Relaxed point defects in Zr3C2 (R-3m)

Each is one defect in a periodic cell, named by the atoms that it adds and removes. Nearby atoms may have rearranged, and its site needn't be the most stable one. Unless it was free, the lattice is the bulk crystal's, which may come from another functional.

Ir in place of one Zr atom (C24IrZr35, net moment 3.4 μB), relaxed in r2SCAN:
60
Lattice="5.0058 -8.6703 0 -3.3372 15.4139 8.152 -16.6861 25.0476 16.304" pbc="T T T"
Zr 0.002 0.001 0.018
Zr -1.659 2.865 5.531
Zr 1.664 2.861 5.542
Zr -3.354 5.801 5.531
Zr -0.007 5.776 5.547
Zr -1.696 8.68 5.542
Ir -4.988 8.68 5.774
C -1.673 4.814 6.726
C 1.666 4.81 6.739
C -3.319 7.703 6.739
C -0.007 7.708 6.739
C -5 10.614 6.74
C -1.677 10.592 6.76
Zr -4.999 6.762 8.123
Zr -1.677 6.755 8.141
Zr -6.655 9.631 8.123
Zr -3.339 9.633 8.142
Zr -5 12.511 8.141
C -4.993 8.677 9.56
C -1.652 8.671 9.587
C -6.677 11.56 9.559
C -3.329 11.574 9.587
C -8.345 14.449 9.559
C -5.008 14.449 9.584
Zr -6.7 13.472 10.733
Zr -5.004 10.603 10.76
Zr -1.652 10.606 10.771
Zr -3.339 13.498 10.801
Zr -8.337 16.376 10.76
Zr -4.997 16.37 10.801
Zr -10.009 15.416 13.699
Zr -6.641 15.423 13.679
Zr -11.677 18.305 13.699
Zr -8.323 18.315 13.688
Zr -13.357 21.19 13.694
Zr -9.987 21.219 13.679
C -10.01 17.342 14.892
C -6.657 17.337 14.897
C -11.671 20.238 14.878
C -8.337 20.247 14.897
C -13.337 23.125 14.878
C -10.013 23.12 14.877
Zr -13.34 19.265 16.303
Zr -10.009 19.26 16.296
Zr -6.68 19.264 16.289
Zr -15.016 22.166 16.303
Zr -11.658 22.17 16.269
Zr -13.354 25.054 16.296
C -13.339 21.2 17.698
C -9.999 21.2 17.703
C -15.018 24.085 17.747
C -11.669 24.092 17.703
C -16.686 26.973 17.747
C -13.358 26.969 17.723
Zr -13.31 23.118 18.883
Zr -9.999 23.128 18.891
Zr -11.683 26.002 18.903
Zr -16.669 28.936 18.883
Zr -13.358 28.903 18.903
Zr -15.026 26.006 18.96

Ir in place of one C atom (C23IrZr36, net moment 1.4 μB), relaxed in r2SCAN:
60
Lattice="5.0058 -8.6703 0 -3.3372 15.4139 8.152 -16.6861 25.0476 16.304" pbc="T T T"
Zr -1.677 2.874 5.526
Zr 1.658 2.894 5.506
Zr -3.355 5.78 5.526
Zr -0.035 5.76 5.528
Zr -1.67 8.659 5.506
Zr -4.991 8.679 5.594
C -1.688 4.806 6.713
C 1.671 4.818 6.69
C 0.002 7.708 6.69
C -1.685 10.588 6.715
C -3.342 7.713 6.772
C -5.003 10.59 6.772
Zr -1.652 6.74 8.098
Zr -5.001 12.54 8.098
Zr -3.289 9.661 8.154
C -1.601 8.69 9.522
C -6.709 11.58 9.532
C -3.286 11.609 9.522
C -8.343 14.411 9.532
C -4.988 14.461 9.522
Zr -1.661 10.602 10.71
Zr -6.667 13.492 10.714
Zr -3.303 13.538 10.705
Zr -4.945 16.382 10.705
Zr -4.991 11.05 10.882
Zr -7.943 16.164 10.882
Ir -10.028 17.331 11.02
Zr -10.008 15.424 13.618
Zr -11.67 18.303 13.618
Zr -8.34 18.306 13.646
Zr -13.349 21.194 13.638
Zr -6.638 15.403 13.717
Zr -10.003 21.231 13.717
C -10.012 17.34 14.838
C -11.679 20.23 14.847
C -13.348 23.122 14.847
C -6.658 17.33 14.897
C -8.344 20.25 14.897
C -9.989 23.134 14.945
Zr -13.339 19.265 16.239
Zr -15.014 22.167 16.239
Zr -10.013 19.256 16.255
Zr -6.68 19.264 16.269
Zr -11.711 22.14 16.256
Zr -8.34 22.12 16.334
Zr -13.36 25.052 16.255
Zr -10.043 25.069 16.334
C -10.035 21.125 17.678
C -13.361 21.187 17.67
C -15.024 24.11 17.653
C -11.752 24.098 17.678
C -16.667 26.955 17.653
C -13.358 26.969 17.677
Zr -13.405 23.119 18.861
Zr -15.009 26.016 18.864
Zr -11.701 26.009 18.871
Zr -16.716 28.854 18.861
Zr -13.361 28.884 18.871
Zr -15.43 31.553 19.024
Zr -15.016 31.792 24.387
